Relaxed structures from a DFT study of these cases:
- MoOCl4 adsorbed on a full inhibitor layer of butanal (bound by butanal → C4H7O* + ½ H2; 5.9 per nm²) on bare Mo(110)
- the reaction MoOCl4 → MoCl4* + O* at a full inhibitor layer of butanal (bound by butanal → C4H7O* + ½ H2; 5.9 per nm²) on bare Mo(110)
- the reaction MoOCl4 → MoOCl3* + Cl* at a full inhibitor layer of butanal (bound by butanal → C4H7O* + ½ H2; 5.9 per nm²) on bare Mo(110)
- the reaction [C4H7O]* + MoOCl4 → Cl* + [C4H7O]MoOCl3* at a full inhibitor layer of butanal (bound by butanal → C4H7O* + ½ H2; 5.9 per nm²) on bare Mo(110)
- MoOCl4 adsorbed on a full inhibitor layer of butanal (bound by butanal → C4H7O* + ½ H2; 5.9 per nm²), less one molecule per cell, on bare Mo(110)
- the reaction MoOCl4 → MoOCl3* + Cl* at a full inhibitor layer of butanal (bound by butanal → C4H7O* + ½ H2; 5.9 per nm²), less one molecule per cell, on bare Mo(110)
- the reaction MoOCl4 → MoOCl4* (between the inhibitors) at a full inhibitor layer of butanal (bound by butanal → C4H7O* + ½ H2; 5.9 per nm²), less one molecule per cell, on bare Mo(110)

They can include metastable forms and reference structures, such as a clean host or a free molecule. Learned potentials proposed many of the starting structures, and made any amorphous part.

A slab (C36Cl4H63Mo89O10), relaxed in r2SCAN+rVV10 with the first 44 atoms held:
202
Lattice="12.9631 0 0 -6.1003 11.8623 0 0 0 30" pbc="T T F"
Mo 6.482 0 6
Mo 9.15 0.539 6
Mo 11.819 1.078 6
Mo 1.525 1.618 6
Mo 4.194 2.157 6
Mo 6.863 2.696 6
Mo 9.532 3.235 6
Mo -0.762 3.774 6
Mo 1.906 4.314 6
Mo 4.575 4.853 6
Mo 7.244 5.392 6
Mo -3.05 5.931 6
Mo -0.381 6.47 6
Mo 2.288 7.01 6
Mo 4.957 7.549 6
Mo 7.625 8.088 6
Mo -2.669 8.627 6
Mo 0 9.166 6
Mo 2.669 9.706 6
Mo 5.338 10.245 6
Mo -4.957 10.784 6
Mo -2.288 11.323 6
Mo 0 0 8.223
Mo 2.669 0.539 8.223
Mo 5.338 1.078 8.223
Mo 8.007 1.618 8.223
Mo 10.676 2.157 8.223
Mo 0.381 2.696 8.223
Mo 3.05 3.235 8.223
Mo 5.719 3.774 8.223
Mo 8.388 4.314 8.223
Mo -1.906 4.853 8.223
Mo 0.763 5.392 8.223
Mo 3.431 5.931 8.223
Mo 6.1 6.47 8.223
Mo 8.769 7.01 8.223
Mo -1.525 7.549 8.223
Mo 1.144 8.088 8.223
Mo 3.813 8.627 8.223
Mo 6.482 9.166 8.223
Mo -3.813 9.706 8.223
Mo -1.144 10.245 8.223
Mo 1.525 10.784 8.223
Mo 4.194 11.323 8.223
Mo 1.514 1.585 10.426
Mo 4.176 2.163 10.439
Mo 9.548 3.238 10.376
Mo 2.285 7.029 10.43
Mo 7.631 8.09 10.436
Mo -0.004 9.19 10.414
Mo -4.956 10.752 10.417
Mo -2.291 11.335 10.45
Mo 6.475 -0.001 10.472
Mo 9.13 0.518 10.503
Mo 11.817 1.06 10.456
Mo 6.861 2.681 10.497
Mo -0.751 3.771 10.473
Mo 1.897 4.301 10.456
Mo 4.587 4.845 10.484
Mo 7.249 5.407 10.479
Mo 9.914 5.922 10.467
Mo -0.378 6.461 10.498
Mo 4.955 7.547 10.466
Mo -2.669 8.607 10.484
Mo 2.678 9.727 10.474
Mo 5.329 10.235 10.45
Mo 10.634 2.2 12.517
Mo 12.921 0.079 12.581
Mo 2.658 0.524 12.565
Mo 7.948 1.76 12.613
Mo 2.958 3.139 12.564
Mo 8.447 4.277 12.613
Mo 3.407 5.884 12.594
Mo 6.256 6.517 12.614
Mo -1.463 7.602 12.596
Mo 1.164 8.048 12.619
Mo 6.466 9.125 12.604
Mo -3.794 9.693 12.576
Mo -1.178 10.178 12.637
Mo 5.256 1.053 12.72
Mo 0.4 2.689 12.715
Mo 5.577 3.805 12.715
Mo -1.958 4.774 12.715
Mo 0.807 5.427 12.675
Mo 3.853 8.556 12.654
Mo 1.543 10.724 12.703
Mo 8.761 6.974 12.763
Mo 4.229 11.362 12.781
O 7.037 0.5 14.023
O 3.881 4.292 14.051
O -2.445 6.463 14.121
O -0.227 4.322 14.197
O 6.226 5.193 14.246
O 3.766 7.202 14.244
O 10.512 0.995 14.273
O -4.213 8.57 14.303
O 2.953 10.667 14.348
C 11.693 0.316 14.537
C -0.08 1.18 14.539
C 2.552 7.816 14.527
H -0.477 10.466 14.515
C 7.555 4.902 14.558
C 1.369 6.977 14.6
C 7.796 3.459 14.679
H 1.698 5.925 14.717
C -1.108 11.426 14.66
C 5.882 0.673 14.771
H -0.473 2.182 14.77
H 6.815 2.975 14.786
C 7.612 9.099 14.819
H 1.707 0.092 15
H 6.535 7.286 15.006
C 6.465 8.37 15.052
H 7.975 5.583 15.301
H 2.646 8.61 15.262
H 7.74 10.077 15.274
H 5.505 11.44 15.332
C 3.94 4.286 15.435
H 4.543 9.271 15.421
H -2.914 10.551 15.425
C 1.069 0.852 15.473
H 1.682 1.755 15.531
H 3.748 2.248 15.536
H 9.772 3.281 15.513
C 0.211 4.21 15.505
C -2.704 6.339 15.472
H 0.012 8.373 15.494
H 5.966 1.333 15.63
H 1.294 4.27 15.596
H 8.799 1.863 15.683
C 8.754 2.952 15.741
H -0.458 6.706 15.653
C 0.399 7.367 15.696
C 2.91 11.052 15.651
H 10.065 5.314 15.764
C -2.129 11.235 15.763
H 4.08 5.273 15.854
H 3.487 0.327 15.969
H -2.518 8.345 15.988
C 5.403 8.911 15.981
H 3.79 11.575 16.003
C 3.855 3.155 16.126
H 1.018 10.314 16.196
C -2.725 7.342 16.343
H -1.615 3.84 16.48
H 4.54 7.007 16.527
H 5.8 9.781 16.513
C 1.917 10.834 16.514
C -0.541 3.966 16.574
C 0.691 0.401 16.88
H -1.035 9.75 16.933
H -5.771 11.234 16.917
C 4.932 7.897 17.015
C 1.011 7.307 17.09
C -1.534 10.712 17.07
C 8.343 3.36 17.155
H 1.837 8.009 17.204
H -0.105 1.031 17.284
H 8.354 4.444 17.292
H 1.387 6.304 17.305
H 7.326 3.018 17.374
H 7.746 6.996 17.477
H -0.804 11.412 17.479
H 1.549 0.461 17.555
C 3.914 3.026 17.611
H 4.141 8.332 17.628
H 5.737 7.606 17.688
C -3.089 7.161 17.779
H 0.265 7.552 17.85
H 8.283 8.656 17.757
H -2.323 10.579 17.814
H 4.698 2.297 17.865
H 9.01 2.915 17.898
C 0.045 3.841 17.942
H 1.107 4.107 17.915
C 1.993 11.359 17.915
H 7.348 0.295 18.039
H 2.987 2.555 17.967
C 8.44 7.615 18.05
H 5.11 4.776 18.081
H -2.976 6.112 18.063
H 2.968 11.834 18.068
H 3.371 5.056 18.167
H 0.002 2.799 18.264
C 4.157 4.323 18.366
H -2.4 7.735 18.41
H -0.662 5.728 18.775
H 0.792 9.83 18.9
C -0.691 4.661 18.997
H 2.537 9.54 18.967
C 1.767 10.312 19.004
H -1.735 4.349 19.06
H 8.19 7.539 19.109
Cl 5.789 10.074 19.349
H 4.174 4.141 19.44
Cl 11.244 1.298 19.709
H -0.243 4.493 19.977
Cl -4.1 10.604 20.033
H 1.812 10.776 19.99
Cl 1.382 1.844 20.408
Mo -6.063 11.798 20.478
O 6.583 11.546 22.075

A slab (C36Cl4H63Mo89O10, net moment 1 μB), relaxed in r2SCAN+rVV10 with the first 44 atoms held:
202
Lattice="12.9631 0 0 -6.1003 11.8623 0 0 0 30" pbc="T T F"
Mo 6.482 0 6
Mo 9.15 0.539 6
Mo 11.819 1.078 6
Mo 1.525 1.618 6
Mo 4.194 2.157 6
Mo 6.863 2.696 6
Mo 9.532 3.235 6
Mo -0.762 3.774 6
Mo 1.906 4.314 6
Mo 4.575 4.853 6
Mo 7.244 5.392 6
Mo -3.05 5.931 6
Mo -0.381 6.47 6
Mo 2.288 7.01 6
Mo 4.957 7.549 6
Mo 7.625 8.088 6
Mo -2.669 8.627 6
Mo 0 9.166 6
Mo 2.669 9.706 6
Mo 5.338 10.245 6
Mo -4.957 10.784 6
Mo -2.288 11.323 6
Mo 0 0 8.223
Mo 2.669 0.539 8.223
Mo 5.338 1.078 8.223
Mo 8.007 1.618 8.223
Mo 10.676 2.157 8.223
Mo 0.381 2.696 8.223
Mo 3.05 3.235 8.223
Mo 5.719 3.774 8.223
Mo 8.388 4.314 8.223
Mo -1.906 4.853 8.223
Mo 0.763 5.392 8.223
Mo 3.431 5.931 8.223
Mo 6.1 6.47 8.223
Mo 8.769 7.01 8.223
Mo -1.525 7.549 8.223
Mo 1.144 8.088 8.223
Mo 3.813 8.627 8.223
Mo 6.482 9.166 8.223
Mo -3.813 9.706 8.223
Mo -1.144 10.245 8.223
Mo 1.525 10.784 8.223
Mo 4.194 11.323 8.223
Mo 11.815 1.067 10.447
Mo 1.517 1.59 10.419
Mo 4.178 2.16 10.437
Mo 9.545 3.235 10.382
Mo 2.288 7.029 10.426
Mo 7.626 8.089 10.444
Mo 0.001 9.19 10.409
Mo 5.318 10.24 10.437
Mo -4.956 10.766 10.402
Mo 6.471 -0.001 10.471
Mo 9.128 0.52 10.496
Mo 6.862 2.684 10.502
Mo -0.753 3.77 10.471
Mo 1.899 4.298 10.45
Mo 4.601 4.852 10.497
Mo 7.251 5.399 10.493
Mo 9.909 5.918 10.466
Mo -0.376 6.46 10.496
Mo 4.962 7.544 10.486
Mo -2.663 8.612 10.478
Mo 2.677 9.723 10.464
Mo -2.295 11.331 10.457
Mo 12.917 0.085 12.548
Mo 10.633 2.182 12.53
Mo 2.664 0.53 12.57
Mo 7.953 1.747 12.619
Mo 2.97 3.14 12.558
Mo 8.459 4.264 12.639
Mo 3.41 5.886 12.579
Mo -1.445 7.604 12.588
Mo 1.159 8.024 12.622
Mo 6.513 9.14 12.584
Mo -3.808 9.691 12.619
Mo -1.163 10.176 12.636
Mo 5.261 1.047 12.728
Mo 0.392 2.689 12.696
Mo 5.574 3.796 12.714
Mo -1.964 4.764 12.706
Mo 0.815 5.418 12.673
Mo 6.301 6.55 12.732
Mo 8.768 6.998 12.724
Mo 3.809 8.581 12.656
Mo 1.544 10.718 12.688
Mo 4.234 11.371 12.759
O 7.057 0.469 14.021
O 3.873 4.297 14.045
O -2.415 6.435 14.091
O -0.231 4.315 14.184
O 3.792 7.174 14.215
O 10.548 0.963 14.291
O 6.253 5.112 14.27
O -4.02 8.525 14.311
O 3.001 10.605 14.307
C 11.737 0.298 14.53
C -0.041 1.167 14.514
C 2.578 7.784 14.519
H -0.463 10.438 14.508
C 7.568 4.794 14.612
C 1.391 6.949 14.592
C 7.754 9.142 14.609
C 7.809 3.362 14.702
H 1.711 5.893 14.707
C 6.577 8.323 14.744
C -1.091 11.401 14.664
C 5.904 0.642 14.774
H -0.431 2.167 14.763
H 6.832 2.866 14.767
H 1.785 0.102 14.896
H 6.873 7.276 14.916
H 2.683 8.565 15.268
H 4.64 9.15 15.278
H -5.102 10.005 15.262
H 5.574 11.403 15.309
C 1.139 0.838 15.406
C 3.899 4.283 15.431
H 7.995 5.47 15.351
C -2.675 6.25 15.437
H 1.736 1.752 15.479
H 3.867 2.235 15.513
C 0.224 4.189 15.49
H 0.054 8.356 15.497
H -2.891 10.529 15.452
H 6.001 1.289 15.643
H 9.78 3.174 15.556
H 1.308 4.237 15.562
H -0.441 6.695 15.639
C 2.979 10.951 15.627
H 8.808 1.752 15.691
H 10.09 5.212 15.675
C 0.425 7.343 15.69
C 8.76 2.84 15.764
C 5.536 8.776 15.767
C -2.1 11.209 15.778
H 3.939 5.274 15.863
H 3.525 0.303 15.993
H 3.889 11.402 15.999
C 3.89 3.142 16.112
H -2.485 8.225 16.07
H 1.042 10.311 16.135
H 5.126 6.713 16.278
H 5.938 9.624 16.33
C -2.691 7.202 16.362
H -1.584 3.823 16.509
C 1.966 10.77 16.476
C -0.508 3.943 16.573
C 0.803 0.336 16.805
C 5.165 7.685 16.768
H -5.669 11.172 16.817
H -1.003 9.712 16.93
C 1.033 7.261 17.084
C -1.49 10.679 17.076
H 0.022 0.959 17.248
C 8.333 3.228 17.179
H 4.193 7.888 17.221
H 1.863 7.956 17.209
H 8.354 4.31 17.333
H 1.4 6.251 17.286
H 7.31 2.895 17.379
H 7.789 6.648 17.421
H 1.675 0.367 17.462
H -0.745 11.37 17.474
C 3.933 3.002 17.597
H 5.887 7.636 17.579
C -3.065 6.932 17.782
H 0.288 7.502 17.845
H 8.218 8.325 17.793
H -2.27 10.555 17.831
H 4.734 2.295 17.852
H 3.016 2.501 17.939
H 8.986 2.764 17.921
C 0.12 3.789 17.918
H 1.181 4.055 17.862
C 2.055 11.265 17.887
H 7.433 0.222 18.016
H -2.893 5.88 18.021
C 8.432 7.282 18.037
H 5.077 4.777 18.098
H 3.042 11.707 18.052
H 0.087 2.739 18.213
H 3.33 5.014 18.167
C 4.132 4.298 18.367
H -2.428 7.518 18.452
H -0.542 5.65 18.849
H 0.804 9.76 18.849
H 2.543 9.421 18.916
C -0.577 4.574 19.024
Cl 5.592 10.047 19.032
C 1.792 10.211 18.959
H -1.622 4.267 19.106
H 8.165 7.136 19.084
H 4.139 4.106 19.439
Cl 11.194 1.292 19.479
Cl -4.28 10.388 19.831
H 1.85 10.663 19.95
H -0.104 4.353 19.981
Cl 1.359 1.653 20.294
Mo 6.761 11.671 20.285
O 6.38 11.391 21.863

A slab (C36Cl4H63Mo89O10), relaxed in r2SCAN+rVV10 with the first 44 atoms held:
202
Lattice="12.9631 0 0 -6.1003 11.8623 0 0 0 30" pbc="T T F"
Mo 6.482 0 6
Mo 9.15 0.539 6
Mo 11.819 1.078 6
Mo 1.525 1.618 6
Mo 4.194 2.157 6
Mo 6.863 2.696 6
Mo 9.532 3.235 6
Mo -0.762 3.774 6
Mo 1.906 4.314 6
Mo 4.575 4.853 6
Mo 7.244 5.392 6
Mo -3.05 5.931 6
Mo -0.381 6.47 6
Mo 2.288 7.01 6
Mo 4.957 7.549 6
Mo 7.625 8.088 6
Mo -2.669 8.627 6
Mo 0 9.166 6
Mo 2.669 9.706 6
Mo 5.338 10.245 6
Mo -4.957 10.784 6
Mo -2.288 11.323 6
Mo 0 0 8.223
Mo 2.669 0.539 8.223
Mo 5.338 1.078 8.223
Mo 8.007 1.618 8.223
Mo 10.676 2.157 8.223
Mo 0.381 2.696 8.223
Mo 3.05 3.235 8.223
Mo 5.719 3.774 8.223
Mo 8.388 4.314 8.223
Mo -1.906 4.853 8.223
Mo 0.763 5.392 8.223
Mo 3.431 5.931 8.223
Mo 6.1 6.47 8.223
Mo 8.769 7.01 8.223
Mo -1.525 7.549 8.223
Mo 1.144 8.088 8.223
Mo 3.813 8.627 8.223
Mo 6.482 9.166 8.223
Mo -3.813 9.706 8.223
Mo -1.144 10.245 8.223
Mo 1.525 10.784 8.223
Mo 4.194 11.323 8.223
Mo 11.819 1.072 10.444
Mo 1.521 1.601 10.407
Mo 4.171 2.162 10.41
Mo 9.531 3.226 10.394
Mo 7.617 8.081 10.443
Mo 0.007 9.185 10.4
Mo 5.338 10.245 10.413
Mo -4.952 10.772 10.385
Mo 9.133 0.523 10.489
Mo 6.829 2.683 10.532
Mo -0.76 3.775 10.471
Mo 1.889 4.345 10.453
Mo 4.582 4.858 10.509
Mo 7.239 5.392 10.493
Mo 9.9 5.914 10.473
Mo -0.387 6.455 10.501
Mo 2.297 7.02 10.454
Mo 4.942 7.526 10.494
Mo -2.665 8.604 10.48
Mo 2.692 9.708 10.465
Mo -2.282 11.325 10.458
Mo 0.384 11.846 10.479
Mo -0.02 0.068 12.527
Mo 2.639 0.445 12.539
Mo 10.633 2.154 12.543
Mo 2.966 3.171 12.502
Mo 5.593 3.805 12.635
Mo -1.455 7.599 12.595
Mo 1.109 8.038 12.584
Mo 3.857 8.638 12.63
Mo 6.512 9.079 12.581
Mo -3.815 9.705 12.608
Mo -1.118 10.198 12.612
Mo 7.963 1.658 12.659
Mo 0.392 2.687 12.672
Mo 8.451 4.238 12.651
Mo -1.984 4.741 12.706
Mo 0.815 5.407 12.692
Mo 6.243 6.479 12.726
Mo 8.783 6.965 12.717
Mo 1.571 10.724 12.668
Mo 4.298 11.342 12.721
Mo 5.216 1.007 12.772
Mo 3.429 5.89 12.802
O -2.499 6.432 14.097
O 7.468 0.306 14.194
O -0.274 4.297 14.199
O 10.615 0.893 14.295
O 6.188 5.038 14.288
O 3.493 7.455 14.256
O -3.936 8.556 14.281
O 3.216 10.399 14.268
C 11.83 0.273 14.506
C 0.032 1.164 14.512
Cl 4.283 2.577 14.456
C 7.795 9.142 14.509
H -0.33 10.312 14.506
C 7.507 4.75 14.642
C 1.138 6.972 14.625
C 2.222 7.895 14.592
C 6.222 0.503 14.72
C 7.83 3.338 14.719
C 6.675 8.223 14.708
C -0.847 11.32 14.653
H -0.379 2.15 14.771
H 6.903 2.778 14.835
H 1.481 5.933 14.764
O 3.346 5.034 14.921
H 7.077 7.22 14.917
H 1.794 0.014 14.972
H -5.113 9.998 15.18
H 9.903 3.163 15.29
H -0.44 8.271 15.305
H 2.241 8.701 15.309
H 5.709 11.359 15.265
C 1.2 0.823 15.425
H 7.899 5.441 15.383
C -2.858 6.224 15.418
H 6.201 1.21 15.544
H 1.865 1.693 15.453
H 8.967 1.731 15.492
C 0.132 4.133 15.513
H -0.72 6.567 15.516
H -2.691 10.575 15.459
C 8.924 2.811 15.634
H 1.211 4.019 15.59
H 9.852 5.188 15.593
C 0.039 7.328 15.595
H 5.378 9.641 15.639
C 3.213 10.735 15.594
C -1.887 11.255 15.759
H 3.77 0.382 15.89
H 4.905 8.01 15.93
C 5.777 8.654 15.856
C 3.815 5.372 16.041
H 4.158 11.089 15.974
H 4.615 6.115 16.07
H 1.202 10.366 16.059
H -2.609 8.149 16.197
H -1.739 4.176 16.449
C -2.872 7.118 16.404
C 2.175 10.672 16.427
C -0.669 4.075 16.577
C 0.826 0.441 16.853
H 7.015 11.447 16.891
C 0.494 7.39 17.046
H -0.868 9.816 17.045
C 8.755 3.074 17.123
H 2.491 4.161 17.096
H 7.416 9.328 17.123
C -1.313 10.812 17.103
O 5.501 2.285 17.208
H 1.126 8.256 17.246
C 6.542 8.68 17.179
H 0.332 1.279 17.346
C 3.356 4.793 17.262
H 1.061 6.493 17.296
H 1.716 0.203 17.438
H 8.822 4.129 17.383
H 6.888 7.681 17.443
H -0.554 11.514 17.449
H 7.789 2.717 17.477
H 3.165 7.601 17.618
H 9.529 2.538 17.672
H -0.368 7.441 17.715
H 10.213 0.332 17.835
C -3.194 6.746 17.827
Cl 6.383 5.231 17.937
H 8.779 6.283 17.885
H -2.102 10.784 17.858
C 2.245 11.083 17.865
H 7.708 0.104 18.005
H 0.846 3.545 17.991
C -0.167 3.951 17.984
H 5.917 9.043 17.997
Mo 4.868 3.445 18.228
H -2.491 5.978 18.172
H 4.72 7.195 18.346
H 4.285 10.506 18.323
H -0.097 4.958 18.417
C 3.639 11.384 18.394
H 11.726 2.12 18.499
C 3.644 7.1 18.461
H -3.824 8.723 18.46
H 1.779 10.303 18.481
C 3.239 5.635 18.55
C -3.142 7.934 18.781
H -2.14 8.367 18.83
C -1.051 3.116 18.907
H 2.203 5.538 18.883
Cl 2.939 2.314 18.985
H 10.944 3.592 19.071
H 3.805 5.201 19.401
H 3.356 7.621 19.376
H 3.594 11.689 19.439
H -3.429 7.635 19.788
H -0.565 2.993 19.876
Cl 5.736 3.206 20.37

A slab (C36Cl4H63Mo89O10), relaxed in r2SCAN+rVV10 with the first 44 atoms held:
202
Lattice="12.9631 0 0 -6.1003 11.8623 0 0 0 30" pbc="T T F"
Mo 6.482 0 6
Mo 9.15 0.539 6
Mo 11.819 1.078 6
Mo 1.525 1.618 6
Mo 4.194 2.157 6
Mo 6.863 2.696 6
Mo 9.532 3.235 6
Mo -0.762 3.774 6
Mo 1.906 4.314 6
Mo 4.575 4.853 6
Mo 7.244 5.392 6
Mo -3.05 5.931 6
Mo -0.381 6.47 6
Mo 2.288 7.01 6
Mo 4.957 7.549 6
Mo 7.625 8.088 6
Mo -2.669 8.627 6
Mo 0 9.166 6
Mo 2.669 9.706 6
Mo 5.338 10.245 6
Mo -4.957 10.784 6
Mo -2.288 11.323 6
Mo 0 0 8.223
Mo 2.669 0.539 8.223
Mo 5.338 1.078 8.223
Mo 8.007 1.618 8.223
Mo 10.676 2.157 8.223
Mo 0.381 2.696 8.223
Mo 3.05 3.235 8.223
Mo 5.719 3.774 8.223
Mo 8.388 4.314 8.223
Mo -1.906 4.853 8.223
Mo 0.763 5.392 8.223
Mo 3.431 5.931 8.223
Mo 6.1 6.47 8.223
Mo 8.769 7.01 8.223
Mo -1.525 7.549 8.223
Mo 1.144 8.088 8.223
Mo 3.813 8.627 8.223
Mo 6.482 9.166 8.223
Mo -3.813 9.706 8.223
Mo -1.144 10.245 8.223
Mo 1.525 10.784 8.223
Mo 4.194 11.323 8.223
Mo 11.817 1.073 10.443
Mo 1.519 1.601 10.409
Mo 4.168 2.164 10.41
Mo 9.533 3.225 10.394
Mo 1.861 4.306 10.406
Mo 2.3 7.02 10.44
Mo 0.018 9.194 10.418
Mo 5.322 10.223 10.443
Mo -4.951 10.774 10.387
Mo 9.129 0.521 10.488
Mo 6.833 2.687 10.541
Mo -0.766 3.767 10.478
Mo 4.598 4.852 10.464
Mo 7.251 5.398 10.497
Mo 9.908 5.919 10.474
Mo -0.382 6.466 10.501
Mo 4.974 7.543 10.476
Mo 7.627 8.088 10.452
Mo -2.662 8.616 10.482
Mo 2.687 9.711 10.458
Mo -2.281 11.331 10.464
Mo 0.372 11.861 10.502
Mo -0.013 0.069 12.528
Mo 2.641 0.471 12.547
Mo 2.981 3.195 12.52
Mo 3.389 5.891 12.471
Mo 10.629 2.153 12.555
Mo 8.466 4.255 12.642
Mo -1.45 7.616 12.586
Mo 6.542 9.105 12.585
Mo -3.807 9.699 12.629
Mo -1.112 10.198 12.629
Mo 7.977 1.659 12.664
Mo 0.399 2.683 12.679
Mo 5.585 3.834 12.651
Mo -1.97 4.738 12.707
Mo 0.832 5.405 12.695
Mo 6.251 6.511 12.734
Mo 8.786 6.976 12.714
Mo 1.144 7.971 12.659
Mo 3.718 8.656 12.734
Mo 1.612 10.69 12.675
Mo 4.301 11.346 12.715
Mo 5.168 1.063 12.803
O -2.404 6.441 14.104
O 7.43 0.313 14.18
O -0.228 4.301 14.188
O 3.822 7.016 14.156
O 3.217 10.357 14.24
O 10.622 0.871 14.309
O 6.187 5.075 14.281
O -3.947 8.555 14.31
C 11.836 0.248 14.522
C 0.041 1.132 14.521
C 2.639 7.653 14.516
H -0.346 10.331 14.495
Cl 4.259 2.787 14.552
C 7.503 4.762 14.622
C 1.422 6.855 14.601
C 7.775 9.119 14.553
C 6.192 0.515 14.734
C 7.818 3.344 14.68
H 1.741 5.797 14.739
C 6.659 8.185 14.687
C -0.875 11.337 14.659
H -0.366 2.128 14.761
H 6.889 2.786 14.797
H 7.089 7.179 14.822
H 1.832 0.026 14.977
H 7.812 9.956 15.25
H 2.797 8.383 15.306
H 5.712 11.323 15.272
C 1.212 0.811 15.437
H 9.861 3.281 15.358
H 7.916 5.436 15.372
C -2.738 6.26 15.429
H -2.727 10.597 15.444
H 1.848 1.7 15.479
H 9.021 1.78 15.489
C 0.2 4.107 15.494
H 0.124 8.324 15.463
H 6.181 1.221 15.563
C 8.892 2.853 15.635
H 1.279 3.986 15.578
H 9.89 5.249 15.621
C 3.203 10.663 15.579
H -0.406 6.685 15.691
C 0.478 7.314 15.702
H 4.854 7.821 15.793
H 5.378 9.488 15.819
C -1.905 11.243 15.768
H 3.78 0.374 15.949
C 5.731 8.457 15.862
H 4.122 11.085 15.95
H 1.234 10.115 16.019
H -2.356 8.173 16.188
C -2.7 7.166 16.402
C 2.171 10.506 16.402
H -1.662 4.137 16.465
C -0.59 4.02 16.561
O 3.08 4.626 16.79
C 0.847 0.392 16.86
H -5.74 11.276 16.897
H -0.866 9.731 16.951
C 8.563 3.105 17.097
C 1.095 7.289 17.098
H 2.03 7.851 17.147
C -1.331 10.712 17.08
C 6.419 8.198 17.199
H 0.159 1.115 17.3
H 8.337 4.15 17.301
H 6.729 7.152 17.276
H 7.305 8.824 17.329
O 5.284 2.206 17.441
H 7.686 2.53 17.392
H 1.313 6.263 17.39
H 1.736 0.347 17.494
H -0.585 11.396 17.484
H 9.385 2.798 17.745
H 10.003 0.403 17.794
H 9.448 5.818 17.835
C -3.145 6.846 17.794
H 0.41 7.722 17.828
H -2.121 10.617 17.828
C 2.213 10.905 17.844
H 0.897 3.238 17.86
C -0.042 3.79 17.937
C 3.519 4.9 17.899
H 8.964 7.483 18.043
H 5.741 8.397 18.034
H 1.472 11.697 18.01
H 4.059 5.859 18.054
H 4.329 10.615 18.269
H 0.227 4.753 18.387
C 3.562 11.389 18.353
H 11.604 2.133 18.465
H 1.86 10.066 18.456
H -1.226 6.381 18.706
C -1.017 3.087 18.873
C -2.074 7.048 18.865
H -1.701 8.075 18.863
Mo 5.169 2.714 19.025
H 2.583 3.345 18.96
H -1.901 3.704 19.052
C 3.408 4.046 19.085
Cl 6.38 4.72 19.162
H 3.485 11.681 19.401
H -0.551 2.887 19.839
H 1.694 6.095 19.918
H -2.488 6.844 19.853
Cl 3.68 1.182 19.978
Cl 6.849 1.731 20.322
C 3.346 4.779 20.422
H 4.102 5.569 20.433
H 1.2 4.597 20.714
C 1.966 5.375 20.695
H 3.605 4.095 21.239
H 1.943 5.892 21.656
